Relaxed point defects in SrZrGe2O7 (P21/c)

Each is one defect in a periodic cell, named by the atoms that it adds and removes. Nearby atoms may have rearranged, and its site needn't be the most stable one. Unless it was free, the lattice is the bulk crystal's, which may come from another functional.

Zr in place of one O atom (Ge16O55Sr8Zr9, charge +3, atomic moments summing to 0.8 μB), loosely relaxed in r2SCAN:
88
Lattice="-4.1658 0 -9.7677 7.9928 -8.0478 0.0405 -7.9928 -8.0478 -0.0405" pbc="T T T"
Ge -1.773 -10.448 -9.42
Ge -4.879 -2.047 -9.423
Ge -4.917 -10.099 -9.345
Ge -1.742 -2.501 -9.308
O -3.44 -11.071 -9.087
O -3.444 -3.045 -9.097
O -1.607 -8.742 -8.97
O -9.524 -8.837 -8.845
O -6.363 -2.717 -8.792
O -6.354 -10.824 -8.65
O -2.87 -14.227 -8.567
O 3.38 -8.545 -8.55
O -3.212 -6.153 -8.453
O -4.691 -8.614 -8.409
O -7.103 -5.688 -8.449
O 0.966 -5.672 -8.378
O -1.018 -11.473 -8.235
O -1.004 -3.503 -8.099
Sr 0.8 -8.242 -7.869
Sr -7.172 -8.304 -7.825
Zr -10.938 -7.956 -7.433
Zr -2.966 -7.942 -7.428
Zr 0.763 -11.901 -7.313
Zr 0.788 -3.936 -7.169
Sr -3.019 -12.2 -6.815
Sr -2.973 -4.28 -6.776
O -1.168 -7.486 -6.523
O -9.165 -7.392 -6.476
O -5.489 -4.53 -6.417
O -3.215 -1.67 -6.264
O -5.495 -12.593 -6.175
O 0.916 -10.15 -6.232
O -7.107 -10.153 -6.112
O -3.28 -9.595 -6.122
O 4.08 -6.831 -6.009
O -3.671 -6.699 -5.957
O -0.709 -12.644 -5.791
Ge -5.376 -6.196 -5.783
O -0.587 -4.747 -5.709
O 1.225 -7.052 -5.573
Ge -8.379 -6.275 -5.369
Ge -0.462 -6.474 -5.286
Ge 2.681 -6.08 -5.269
Ge 4.242 -9.723 -4.568
Ge 1.111 -10.059 -4.509
Ge -6.809 -9.983 -4.416
Ge -3.685 -9.508 -4.429
O 2.607 -9.131 -4.152
O -5.405 -8.862 -4.048
O -3.551 -3.356 -4.035
O -3.653 -11.208 -3.913
O -5.202 -5.904 -3.943
O -0.315 -9.329 -3.82
O -7.944 -8.765 -3.786
O 1.306 -11.578 -3.613
O -0.909 -6.464 -3.589
O 2.966 -5.906 -3.553
O -0.808 -14.377 -3.424
O 5.074 -8.708 -3.399
O 1.242 -3.382 -3.41
Zr -6.775 -7.001 -3.34
O -2.934 -8.546 -3.186
Sr -1.209 -4.036 -3.019
Sr -1.227 -11.793 -2.942
Zr -4.941 -4.127 -2.675
Zr -4.954 -12.169 -2.523
Zr -1.065 -8.155 -2.352
Zr 6.565 -8.219 -2.235
Sr 2.962 -7.86 -1.913
O -6.15 -5.607 -1.699
O -3.179 -12.675 -1.595
O -3.352 -4.923 -1.63
O 2.826 -10.579 -1.354
Sr -4.555 -8.105 -1.413
O -7.486 -7.64 -1.413
O -1.074 -1.934 -1.398
O -5.066 -10.471 -1.257
O -1.011 -9.951 -1.296
O 0.583 -7.475 -1.313
O 2.123 -5.194 -1.05
O 5.331 -7.34 -0.844
O -2.371 -7.448 -0.729
O -0.796 -5.04 -0.738
O -0.776 -13.188 -0.649
Ge 0.672 -14.158 -0.397
Ge -2.49 -13.674 -0.351
Ge 0.708 -5.962 -0.39
Ge -2.421 -5.708 -0.349

Zr in place of one O atom (Ge16O55Sr8Zr9, charge +1, atomic moments summing to 0.7 μB), loosely relaxed in r2SCAN:
88
Lattice="-4.1658 0 -9.7677 7.9928 -8.0478 0.0405 -7.9928 -8.0478 -0.0405" pbc="T T T"
Ge -1.738 -10.427 -9.414
Ge -1.751 -2.441 -9.357
Ge -4.91 -2.118 -9.43
Ge -4.9 -10.062 -9.348
O -3.419 -11.022 -9.087
O -3.427 -3.046 -9.091
O -9.589 -8.777 -8.916
O -1.635 -8.715 -8.911
O -6.358 -2.836 -8.778
O -6.299 -10.859 -8.658
O 3.285 -8.617 -8.56
O -3.273 -14.227 -8.515
O -4.714 -8.574 -8.404
O -3.208 -6.152 -8.438
O -7.072 -5.693 -8.441
O 0.992 -5.685 -8.415
O -0.987 -11.422 -8.195
O -0.979 -3.433 -8.151
Sr 0.796 -8.278 -7.872
Sr -7.225 -8.268 -7.803
Zr -11.062 -7.944 -7.479
Zr -2.978 -7.907 -7.376
Zr 0.776 -11.95 -7.234
Zr 0.786 -3.962 -7.221
Sr -3.039 -12.235 -6.865
Sr -2.98 -4.211 -6.777
O -9.319 -7.214 -6.726
O -1.142 -7.57 -6.513
O -5.462 -4.572 -6.339
O -5.514 -12.613 -6.172
O -7.117 -10.209 -6.16
O 0.983 -10.173 -6.202
O -3.205 -1.64 -6.224
O -3.34 -9.588 -6.128
O 4.023 -6.899 -5.938
O -3.487 -6.551 -5.893
O -0.792 -12.598 -5.789
O -0.613 -4.771 -5.78
O 1.184 -7.046 -5.559
Ge -5.24 -6.225 -5.63
Ge -8.451 -6.284 -5.482
Ge -0.514 -6.482 -5.296
Ge 2.646 -6.09 -5.242
Ge -6.848 -10.132 -4.451
Ge 1.145 -10.074 -4.471
Ge 4.271 -9.705 -4.516
Ge -3.711 -9.607 -4.427
O 2.619 -9.118 -4.125
O -5.436 -9.049 -4.046
O -3.531 -3.338 -4.013
O -3.629 -11.309 -3.947
O -0.297 -9.332 -3.82
O -8.068 -9.032 -3.804
Zr -6.833 -7.127 -3.799
O 1.328 -11.592 -3.569
O -0.951 -6.462 -3.597
O -5.078 -5.993 -3.593
O -0.911 -14.466 -3.491
O 2.934 -5.933 -3.525
O 1.249 -3.542 -3.462
O 5.067 -8.678 -3.33
O -2.952 -8.623 -3.208
Sr -1.215 -11.857 -3.003
Sr -1.23 -3.988 -3.003
Zr -4.929 -4.166 -2.579
Zr 3.04 -4.154 -2.464
Zr -1.1 -8.164 -2.367
Zr 6.659 -8.167 -2.267
Sr 3.009 -7.885 -1.879
O -3.184 -12.684 -1.596
Sr -4.682 -7.959 -1.558
O -7.32 -7.445 -1.583
O -3.187 -4.747 -1.614
O -1.018 -1.925 -1.39
O -5.101 -10.449 -1.317
O 2.898 -10.445 -1.337
O -1.02 -9.941 -1.3
O 0.572 -7.492 -1.327
O 2.143 -13.242 -1.059
O 2.174 -5.243 -1.01
O -0.768 -13.128 -0.774
O -2.429 -7.389 -0.806
O 5.379 -7.353 -0.831
O -0.742 -5.043 -0.713
Ge 0.724 -14.039 -0.46
Ge -2.433 -13.685 -0.385
Ge 0.733 -5.997 -0.383
Ge -2.397 -5.664 -0.346

Zr in place of one O atom (Ge16O55Sr8Zr9, charge +5, atomic moments summing to 0.8 μB), loosely relaxed in r2SCAN:
88
Lattice="-4.1658 0 -9.7677 7.9928 -8.0478 0.0405 -7.9928 -8.0478 -0.0405" pbc="T T T"
Ge -4.992 -2.14 -9.462
Ge -1.845 -10.403 -9.365
Ge -1.805 -2.381 -9.405
Ge -4.97 -9.996 -9.34
O -3.532 -10.969 -9.056
O -3.469 -2.958 -9.01
O -9.824 -8.728 -8.874
O -1.726 -8.708 -8.794
O -6.441 -2.85 -8.835
Sr -7.622 -7.928 -8.712
O -7.106 -5.591 -8.591
O -3.007 -14.247 -8.488
O 3.04 -8.65 -8.466
O -4.825 -8.458 -8.379
O 0.956 -5.665 -8.391
O -3.191 -6.029 -8.344
O -1.103 -11.407 -8.151
O -6.232 -10.443 -8.155
O -0.921 -3.307 -8.199
Sr 0.65 -8.25 -7.826
Zr 4.634 -8.025 -7.525
Zr -2.952 -7.771 -7.438
Zr 0.697 -11.938 -7.319
Zr 0.708 -4.033 -7.176
Sr -3.011 -12.406 -6.803
Sr -2.957 -3.966 -6.732
Zr -5.685 -9.035 -6.497
O -5.446 -4.49 -6.4
O -1.433 -7.377 -6.254
O -5.505 -12.656 -6.232
O 0.764 -10.182 -6.198
O -3.633 -9.67 -6.2
O -7.347 -7.759 -6.235
O -3.083 -1.489 -6.186
O -0.599 -13.123 -6.061
O -4.576 -7.23 -6.093
O 4.089 -6.854 -5.971
O -7.019 -10.454 -5.869
O -0.654 -4.709 -5.747
O 1.152 -7.012 -5.584
Ge 2.671 -6.097 -5.251
Ge -5.397 -5.858 -5.317
Ge -7.924 -6.412 -5.189
Ge -0.472 -6.385 -5.164
Ge 1.151 -10.01 -4.502
Ge 4.332 -9.518 -4.478
Ge -3.631 -9.744 -4.4
O -5.43 -9.192 -4.243
O 2.612 -9.025 -4.22
Ge -6.945 -10.218 -4.117
O -3.573 -3.185 -4.058
O -3.474 -11.412 -3.929
O -0.392 -1.271 -3.807
O 1.336 -11.579 -3.68
O -0.211 -9.286 -3.661
O -4.714 -5.763 -3.728
O -0.703 -14.5 -3.6
O -0.906 -6.342 -3.483
O 2.947 -5.899 -3.542
O -2.932 -8.55 -3.384
O 5.031 -8.48 -3.268
O 1.245 -3.643 -3.208
Sr -1.305 -3.824 -3.03
Sr -1.115 -11.854 -2.827
Zr -4.952 -3.96 -2.568
Zr -1.147 -8.076 -2.356
Zr 3.105 -4.203 -2.367
Zr 6.811 -8.132 -2.291
Sr -4.978 -7.682 -2.162
Sr 3.002 -7.817 -1.895
O -3.198 -4.381 -1.61
O -3.12 -12.695 -1.514
O -0.992 -1.906 -1.395
O -5.089 -10.372 -1.338
O 2.713 -10.337 -1.296
O -7.435 -7.536 -1.332
O 2.138 -13.294 -1.232
O -1.379 -9.857 -1.186
O 0.442 -7.483 -1.136
O -2.631 -7.117 -1.087
O 2.231 -5.325 -0.939
O 5.425 -7.403 -0.808
O -0.715 -4.906 -0.701
O -0.722 -13.12 -0.61
Ge -2.416 -5.437 -0.483
Ge 0.787 -14.057 -0.429
Ge -2.389 -13.768 -0.348
Ge 0.704 -5.919 -0.334

Zr in place of one O atom (Ge16O55Sr8Zr9, charge -1, atomic moments summing to 0.6 μB), loosely relaxed in r2SCAN:
88
Lattice="-4.1658 0 -9.7677 7.9928 -8.0478 0.0405 -7.9928 -8.0478 -0.0405" pbc="T T T"
Ge -1.831 -10.569 -9.49
Ge -4.894 -2.075 -9.393
Ge -4.946 -10.015 -9.293
Ge -1.762 -2.488 -9.317
O -3.447 -3.045 -9.023
O -3.51 -10.975 -8.898
O -9.582 -8.819 -8.882
O -1.694 -8.839 -8.898
O -6.391 -2.783 -8.832
O -3.167 -14.245 -8.554
O -6.424 -10.69 -8.63
O 3.288 -8.61 -8.455
O -7.162 -5.751 -8.461
O 0.93 -5.615 -8.509
O -4.754 -8.487 -8.414
O -3.066 -6.151 -8.424
O -1.018 -11.471 -8.222
O -1.026 -3.501 -8.121
Sr 0.766 -8.298 -7.973
Sr -7.253 -8.327 -7.761
Zr -2.95 -7.96 -7.414
Zr -11.02 -7.94 -7.441
Zr 0.741 -11.946 -7.296
Zr 0.761 -3.897 -7.172
Sr -3.023 -12.26 -6.797
Sr -2.964 -4.191 -6.696
O -9.26 -7.295 -6.61
O -5.449 -4.642 -6.573
O -1.117 -7.68 -6.514
O -5.524 -12.618 -6.259
O 0.99 -10.215 -6.223
O -3.143 -1.603 -6.213
O -7.312 -10.202 -6.087
O -3.353 -9.585 -6.137
O 4.128 -6.752 -5.939
O -3.443 -6.553 -5.91
Ge -5.237 -6.307 -5.894
O -0.741 -12.641 -5.776
O -0.584 -4.854 -5.802
O 1.233 -7.102 -5.693
Ge -8.317 -6.313 -5.46
Ge -0.465 -6.562 -5.347
Ge 2.644 -6.091 -5.318
Ge 1.364 -10.139 -4.512
Ge -3.332 -1.662 -4.452
Ge -3.753 -9.6 -4.436
Ge -7.475 -9.756 -4.346
O 2.841 -9.238 -4.193
O -3.711 -11.344 -4.046
O -3.529 -3.399 -3.996
O -1.364 -1.831 -3.998
O -5.255 -8.797 -3.927
Zr -6.552 -7.136 -3.755
O 1.399 -11.71 -3.671
O 0.02 -9.315 -3.729
O -0.77 -14.579 -3.579
O -0.9 -6.536 -3.647
O 2.688 -5.875 -3.589
O 1.162 -3.223 -3.464
O 4.901 -8.324 -3.292
O -2.723 -8.91 -3.189
Sr -1.22 -11.802 -3.004
Sr -1.2 -4.071 -2.981
O -5.047 -6.096 -2.913
Zr 2.87 -4.052 -2.602
Zr -4.887 -4.135 -2.539
Zr -0.979 -8.212 -2.386
Zr 6.679 -8.242 -2.421
Sr 2.981 -7.847 -1.944
O -3.251 -12.782 -1.769
O -7.174 -7.275 -1.618
Sr -4.55 -8.12 -1.516
O -3.162 -4.634 -1.49
O 2.937 -10.341 -1.364
O -0.851 -1.854 -1.36
O -5.064 -10.506 -1.257
O -0.937 -9.972 -1.26
O 0.598 -7.463 -1.278
O 2.111 -5.151 -1.076
O -2.355 -7.371 -0.88
O 5.484 -7.406 -0.862
O -0.812 -13.108 -0.798
O 1.911 -12.608 -0.84
O -0.731 -5.033 -0.613
Ge 0.768 -13.886 -0.476
Ge -2.487 -13.702 -0.486
Ge 0.764 -5.965 -0.346
Ge -2.386 -5.681 -0.33

Zr in place of one O atom (Ge16O55Sr8Zr9, charge -3, atomic moments summing to 0.6 μB), loosely relaxed in r2SCAN:
88
Lattice="-4.1658 0 -9.7677 7.9928 -8.0478 0.0405 -7.9928 -8.0478 -0.0405" pbc="T T T"
Ge -1.838 -10.646 -9.544
Ge -4.859 -1.999 -9.431
Ge -4.955 -10.05 -9.312
Ge -1.737 -2.43 -9.33
O -3.42 -2.991 -9.063
O -3.519 -11.001 -8.903
O -1.731 -8.912 -8.898
O -9.529 -8.776 -8.88
O -6.35 -2.672 -8.823
O -6.416 -10.741 -8.635
O -3.014 -14.176 -8.478
O 3.322 -8.52 -8.517
O -3.131 -6.163 -8.488
O 0.901 -5.637 -8.516
O -4.788 -8.532 -8.41
O -0.996 -11.536 -8.284
O -1.019 -3.458 -8.131
Sr 0.748 -8.384 -7.99
Sr -7.278 -8.416 -7.695
Zr -2.989 -7.969 -7.459
Zr 0.777 -12.044 -7.405
Zr -10.981 -7.914 -7.416
O -7.507 -6.013 -7.366
Zr 0.75 -3.931 -7.184
Sr -2.967 -4.209 -6.751
Sr -3.011 -12.2 -6.739
O -1.141 -7.691 -6.567
O -5.369 -4.589 -6.592
O -9.337 -7.527 -6.362
O -5.531 -12.617 -6.266
O -3.223 -1.646 -6.304
O 0.882 -10.31 -6.24
O -7.303 -10.273 -6.053
O -3.378 -9.567 -6.127
O -3.502 -6.585 -5.959
O 4.091 -6.751 -5.947
Ge -5.295 -6.26 -5.883
O -0.603 -4.896 -5.835
O 1.225 -7.118 -5.728
Ge -8.226 -6.264 -5.657
O -0.898 -12.615 -5.615
Ge -0.477 -6.61 -5.378
Ge 2.619 -6.09 -5.327
Ge 1.297 -10.167 -4.542
Ge -3.369 -1.673 -4.54
Ge -3.786 -9.559 -4.42
Ge -7.472 -9.727 -4.329
O 2.797 -9.272 -4.265
O -3.548 -3.416 -4.121
O -1.393 -1.839 -4.056
O -3.721 -11.308 -4.028
O -5.294 -8.782 -3.911
O 1.383 -11.71 -3.661
O 0.012 -9.277 -3.727
Zr -6.665 -7.082 -3.699
O -0.898 -6.557 -3.686
O 2.659 -5.851 -3.602
O 4.839 -8.323 -3.389
O 1.185 -3.207 -3.434
O -0.716 -14.579 -3.211
O -2.742 -8.835 -3.207
Sr -1.158 -11.936 -3.061
Sr -1.202 -4.101 -3.113
O -5.043 -6.048 -3.024
Zr -4.827 -4.123 -2.59
Zr 2.893 -4.031 -2.585
Zr 6.59 -8.246 -2.466
Zr -1.012 -8.171 -2.339
Sr 2.963 -7.869 -1.985
O -3.185 -12.766 -1.774
O -3.1 -4.62 -1.665
Sr -4.483 -8.003 -1.534
O -6.937 -7.267 -1.474
O 2.97 -10.321 -1.392
O -0.832 -1.823 -1.395
O -5.014 -10.468 -1.262
O -0.959 -9.979 -1.275
O 0.641 -7.475 -1.305
O 2.27 -5.223 -1.048
O 5.394 -7.43 -0.87
O -2.283 -7.22 -0.909
O -0.598 -4.961 -0.881
O 1.944 -12.554 -0.845
O -0.774 -13.152 -0.674
Ge -2.474 -13.732 -0.489
Ge 0.848 -13.872 -0.407
Ge 0.796 -5.932 -0.434
Ge -2.321 -5.439 -0.235

Zr in place of one O atom (Ge16O55Sr8Zr9, charge -5, atomic moments summing to 0.6 μB), loosely relaxed in r2SCAN:
88
Lattice="-4.1658 0 -9.7677 7.9928 -8.0478 0.0405 -7.9928 -8.0478 -0.0405" pbc="T T T"
Ge -1.853 -10.599 -9.511
Ge -4.953 -10.147 -9.372
Ge -4.877 -1.968 -9.421
Ge -1.748 -2.438 -9.301
O -3.442 -2.965 -9.04
O -3.527 -11.079 -8.897
O -1.815 -8.873 -8.928
O -9.505 -8.793 -8.842
O -6.371 -2.656 -8.843
O -6.44 -10.808 -8.697
O -4.81 -8.604 -8.556
O -3.012 -14.168 -8.455
O 3.299 -8.505 -8.486
O -3.131 -6.108 -8.484
O 0.867 -5.667 -8.529
O -0.987 -11.476 -8.256
O -1.065 -3.518 -8.133
Sr 0.659 -8.407 -7.981
Sr -7.134 -8.377 -7.69
O -7.667 -6.005 -7.467
Zr 0.817 -12.07 -7.408
Zr -10.973 -7.905 -7.396
Zr -3.163 -7.872 -7.382
Zr 0.72 -3.954 -7.202
Sr -2.989 -12.207 -6.73
O -5.404 -4.696 -6.686
Sr -3.031 -4.193 -6.705
O -1.209 -7.746 -6.584
O -5.548 -12.628 -6.285
O -9.402 -7.483 -6.287
O -3.211 -1.643 -6.285
O 0.95 -10.307 -6.239
O -7.323 -10.305 -6.11
O -3.44 -9.587 -6.124
O 4 -6.798 -5.952
Ge -5.202 -6.469 -5.985
O -3.302 -6.494 -5.79
O -0.635 -4.883 -5.826
O 1.115 -7.092 -5.74
Ge -8.186 -6.25 -5.696
O -0.865 -12.587 -5.597
Ge -0.632 -6.614 -5.396
Ge 2.535 -6.108 -5.342
Ge 1.335 -10.142 -4.541
Ge -3.333 -1.637 -4.516
Ge -7.434 -9.637 -4.408
Ge -3.778 -9.573 -4.405
O 2.825 -9.227 -4.253
O -3.532 -3.378 -4.101
O -1.347 -1.799 -4.067
O -3.701 -11.331 -4.023
O -5.24 -8.795 -3.803
O 1.418 -11.679 -3.651
O 0.054 -9.24 -3.74
Zr -6.632 -7.053 -3.744
O -0.909 -6.549 -3.665
O 2.619 -5.846 -3.616
O 1.222 -3.157 -3.481
O 4.887 -8.308 -3.35
O -0.687 -14.53 -3.239
O -2.693 -8.879 -3.211
Sr -1.134 -11.965 -3.08
Sr -1.163 -4.066 -3.143
O -5.047 -6.06 -2.866
Zr -5.113 -12.071 -2.646
Zr -4.815 -4.139 -2.565
Zr 6.682 -8.218 -2.465
Zr -0.995 -8.172 -2.341
Sr 2.992 -7.879 -1.964
O -3.178 -12.787 -1.791
O -3.045 -4.563 -1.67
Sr -4.504 -8.028 -1.509
O 2.981 -10.33 -1.372
O -7 -7.303 -1.412
O -0.816 -1.824 -1.389
O -0.935 -10.04 -1.34
O 0.659 -7.465 -1.318
O -5.031 -10.495 -1.237
O 2.29 -5.231 -1.061
O 5.435 -7.436 -0.863
O -2.284 -7.204 -0.942
O -0.564 -4.957 -0.915
O 1.945 -12.551 -0.828
O -0.774 -13.14 -0.651
Ge -2.468 -13.74 -0.492
Ge 0.854 -13.875 -0.393
Ge 0.816 -5.932 -0.434
Ge -2.29 -5.422 -0.255

Zr in place of one Sr atom (Ge16O56Sr7Zr9, charge +2), loosely relaxed in r2SCAN:
88
Lattice="-4.1658 0 -9.7677 7.9928 -8.0478 0.0405 -7.9928 -8.0478 -0.0405" pbc="T T T"
Ge -1.831 -2.346 -9.353
Ge -1.817 -10.516 -9.346
Ge -4.934 -10.12 -9.336
Ge -4.972 -2.022 -9.334
O -3.492 -2.965 -8.991
O -3.496 -11.15 -8.879
O -9.713 -8.684 -8.882
O -6.442 -10.791 -8.78
O -1.62 -8.861 -8.763
O -6.429 -2.815 -8.727
O -7.099 -5.685 -8.522
O -3.128 -13.984 -8.385
O -4.696 -8.65 -8.384
O 3.212 -8.556 -8.364
O -3.081 -6.238 -8.398
O 0.979 -5.638 -8.412
O -1.031 -3.349 -8.155
O -1.212 -11.633 -8.097
Sr -7.24 -8.237 -7.85
Sr 0.714 -8.204 -7.827
Zr -3.043 -15.975 -7.389
Zr 0.759 -12.018 -7.278
Zr -3.004 -8.008 -7.33
Zr 0.73 -3.883 -7.288
Zr -2.965 -12.363 -6.985
Sr -3.002 -4.225 -6.78
O -9.266 -7.612 -6.466
O -5.126 -12.404 -6.437
O -1.222 -7.446 -6.369
O -3.089 -10.035 -6.264
O -5.543 -4.585 -6.262
O 0.837 -10.252 -6.202
O -7.092 -10.19 -6.23
O -3.289 -1.549 -6.205
O -3.583 -14.41 -5.991
O -1.094 -12.855 -5.96
O -4.062 -7 -5.961
O -0.604 -4.683 -5.783
O -6.966 -6.859 -5.654
O 1.341 -6.743 -5.74
Ge -0.698 -14.494 -5.264
Ge -0.389 -6.372 -5.255
Ge -5.406 -6.084 -5.306
Ge 2.827 -5.822 -5.314
Ge -3.609 -9.829 -4.564
Ge 1.191 -10.073 -4.496
Ge -6.784 -10.023 -4.522
Ge 4.346 -9.683 -4.45
O -5.256 -9.13 -4.294
O 2.66 -9.103 -4.182
O -3.552 -11.506 -3.997
O -3.508 -3.342 -4.034
O -0.164 -9.223 -3.82
O -8.104 -9.149 -3.785
O -1.012 -14.388 -3.551
O 1.341 -11.591 -3.603
O -0.83 -6.394 -3.56
O -5.092 -5.924 -3.595
O 2.935 -5.875 -3.582
O 1.364 -3.504 -3.603
O -2.827 -8.813 -3.362
O 5.118 -8.657 -3.268
Sr -1.204 -11.847 -2.931
Sr -1.118 -3.842 -2.926
Zr -4.928 -4.131 -2.556
Zr -1.086 -8.168 -2.395
Zr 3.029 -4.117 -2.437
Zr 6.879 -8.115 -2.302
Sr -4.894 -7.899 -2.023
Sr 3.061 -7.847 -1.941
O -3.188 -12.64 -1.555
O -3.151 -4.661 -1.642
O 2.797 -10.458 -1.261
O -5.208 -10.395 -1.316
O -0.868 -9.954 -1.298
O 0.585 -7.547 -1.273
O -7.425 -7.45 -1.269
O -1.023 -1.861 -1.287
O 2.18 -13.212 -1.024
O -2.549 -7.394 -0.962
O 2.135 -5.255 -1.044
O 5.435 -7.333 -0.857
O -0.75 -13.056 -0.678
O -0.735 -5.097 -0.642
Ge 0.752 -13.961 -0.39
Ge -2.424 -13.685 -0.387
Ge -2.424 -5.7 -0.435
Ge 0.746 -6.055 -0.342

Zr in place of one Sr atom (Ge16O56Sr7Zr9, charge +1, atomic moments summing to 0.7 μB), loosely relaxed in r2SCAN:
88
Lattice="-4.1658 0 -9.7677 7.9928 -8.0478 0.0405 -7.9928 -8.0478 -0.0405" pbc="T T T"
Ge -4.942 -10.156 -9.353
Ge -1.803 -10.502 -9.344
Ge -1.799 -2.365 -9.346
Ge -4.939 -1.996 -9.328
O -3.473 -2.974 -8.992
O -3.48 -11.145 -8.912
O -9.737 -8.689 -8.887
O -6.419 -10.857 -8.754
O -1.617 -8.845 -8.758
O -6.398 -2.784 -8.713
O -7.073 -5.676 -8.509
O -3.162 -13.989 -8.381
O -4.706 -8.67 -8.423
O 3.25 -8.531 -8.374
O -3.107 -6.224 -8.421
O 0.937 -5.662 -8.436
O -1.186 -11.611 -8.099
O -0.996 -3.347 -8.124
Sr -7.198 -8.26 -7.827
Sr 0.736 -8.189 -7.767
Zr -3.019 -15.897 -7.356
Zr 0.786 -12.007 -7.257
Zr -3.034 -7.998 -7.349
Zr 0.778 -3.951 -7.241
Zr -2.937 -12.32 -6.928
Sr -3.002 -4.206 -6.787
O -5.059 -12.56 -6.49
O -9.182 -7.666 -6.512
O -1.323 -7.394 -6.356
O -3.12 -10.004 -6.251
O -7 -10.235 -6.226
O 0.873 -10.226 -6.191
O -5.524 -4.584 -6.244
O -3.305 -1.487 -6.176
O -4.149 -7.051 -5.989
O -3.062 -14.132 -5.881
O -0.913 -12.745 -5.932
O -0.662 -4.639 -5.754
O 1.22 -6.727 -5.722
O -7.007 -6.852 -5.621
Ge 2.984 -6.119 -5.47
Ge -0.783 -14.454 -5.313
Ge -5.447 -6.096 -5.293
Ge -0.458 -6.34 -5.23
Ge -3.641 -9.772 -4.552
Ge 1.16 -10.068 -4.473
Ge -6.809 -10.037 -4.506
Ge 4.309 -9.67 -4.435
O -5.302 -9.118 -4.242
O 2.622 -9.101 -4.133
O -3.539 -11.444 -3.989
O -3.535 -3.331 -4.028
O -0.24 -9.26 -3.828
O -8.193 -9.229 -3.819
O 3.019 -5.896 -3.704
O -1.03 -14.408 -3.577
O 1.327 -11.585 -3.578
O -5.081 -5.928 -3.59
O 1.338 -3.511 -3.576
O -0.909 -6.381 -3.531
O -2.877 -8.73 -3.367
O 5.085 -8.653 -3.249
Sr -1.215 -11.871 -2.955
Sr -1.142 -3.81 -2.921
Zr 3.027 -4.182 -2.532
Zr -4.942 -4.137 -2.548
Zr -1.124 -8.168 -2.391
Zr 6.865 -8.111 -2.324
Sr -4.921 -7.911 -1.977
Sr 3.058 -7.812 -1.951
O -3.2 -12.671 -1.59
O -3.162 -4.647 -1.625
O -5.186 -10.451 -1.313
O 2.801 -10.454 -1.263
O -0.938 -9.97 -1.31
O 0.556 -7.574 -1.279
O -7.443 -7.434 -1.3
O -1 -1.848 -1.284
O 2.143 -5.337 -1.116
O 2.173 -13.232 -1.016
O -2.567 -7.389 -0.942
O 5.439 -7.341 -0.872
O -0.767 -13.052 -0.684
O -0.735 -5.101 -0.667
Ge 0.73 -13.962 -0.382
Ge -2.441 -13.692 -0.402
Ge 0.737 -6.068 -0.37
Ge -2.426 -5.692 -0.428

Ge in place of one O atom (Ge17O55Sr8Zr8, charge +2), loosely relaxed in r2SCAN:
88
Lattice="-4.1658 0 -9.7677 7.9928 -8.0478 0.0405 -7.9928 -8.0478 -0.0405" pbc="T T T"
Ge -4.86 -10.127 -9.367
Ge -1.775 -2.371 -9.383
Ge -1.697 -10.485 -9.308
Ge -4.936 -2.069 -9.272
O -3.383 -11.085 -9.057
O -3.429 -2.997 -9.063
O -9.604 -8.719 -8.912
O -1.614 -8.749 -8.887
O -6.256 -10.983 -8.768
O -6.383 -2.801 -8.675
O -3.12 -6.168 -8.453
O 0.972 -5.75 -8.504
O -7.035 -5.656 -8.459
O -3.232 -14.198 -8.414
O -4.722 -8.626 -8.437
O 3.298 -8.569 -8.408
O -0.982 -3.406 -8.232
O -0.968 -11.436 -8.043
Sr -7.215 -8.202 -7.889
Sr 0.753 -8.338 -7.789
Zr -10.895 -7.939 -7.465
Zr -3.022 -7.965 -7.397
Zr 0.762 -3.966 -7.327
Zr 0.8 -12.05 -7.109
Sr -2.918 -12.237 -6.751
Sr -2.961 -4.228 -6.829
O -1.211 -7.561 -6.474
O -9.266 -7.343 -6.437
O -5.504 -12.631 -6.267
O -7.107 -10.233 -6.278
O -3.236 -9.707 -6.201
O -5.391 -4.537 -6.208
O -3.218 -1.604 -6.22
O 1.019 -10.194 -6.138
O -3.737 -6.777 -5.907
O -0.622 -4.791 -5.85
O -6.664 -7.024 -5.798
O 4.104 -6.817 -5.747
O -0.504 -12.828 -5.647
O 1.147 -7.064 -5.503
Ge -0.572 -6.472 -5.28
Ge -5.24 -6.077 -5.335
Ge 2.539 -6.035 -5.279
Ge -8.315 -6.544 -5.052
Ge -6.815 -10.136 -4.566
Ge -3.686 -9.685 -4.513
Ge 4.327 -9.607 -4.497
Ge 1.207 -9.983 -4.425
O -5.38 -9.144 -4.177
Ge -3.011 -14.484 -4.086
O 2.684 -9.021 -4.063
O -3.55 -11.394 -4.008
O -3.442 -3.166 -3.867
O -0.241 -9.232 -3.803
O -0.267 -1.41 -3.773
O -1.003 -6.397 -3.586
O 3.104 -5.992 -3.562
O -5.075 -5.886 -3.6
O 1.391 -3.62 -3.636
O 1.386 -11.468 -3.476
O 5.128 -8.303 -3.507
O -2.914 -8.7 -3.291
Sr -1.134 -11.721 -2.989
Sr -1.129 -3.902 -2.961
Zr -4.941 -12.079 -2.475
Zr -4.913 -4.115 -2.513
Zr -1.15 -8.122 -2.355
Zr -0.972 -0.23 -2.294
Sr -4.861 -7.793 -1.967
Sr 2.975 -7.971 -1.688
O -3.156 -12.674 -1.642
O -3.142 -4.659 -1.629
O -5.158 -10.367 -1.352
O -7.402 -7.437 -1.414
O -0.966 -9.909 -1.311
O 0.561 -7.467 -1.323
O -1.029 -1.9 -1.258
O 2.946 -10.451 -1.228
O 5.512 -7.311 -1.081
O 2.127 -5.195 -1.106
O 2.234 -13.297 -0.998
O -2.534 -7.341 -0.889
O -0.707 -13.093 -0.807
O -0.741 -5.023 -0.677
Ge -2.374 -13.703 -0.455
Ge 0.768 -13.99 -0.374
Ge 0.73 -5.972 -0.386
Ge -2.417 -5.634 -0.376
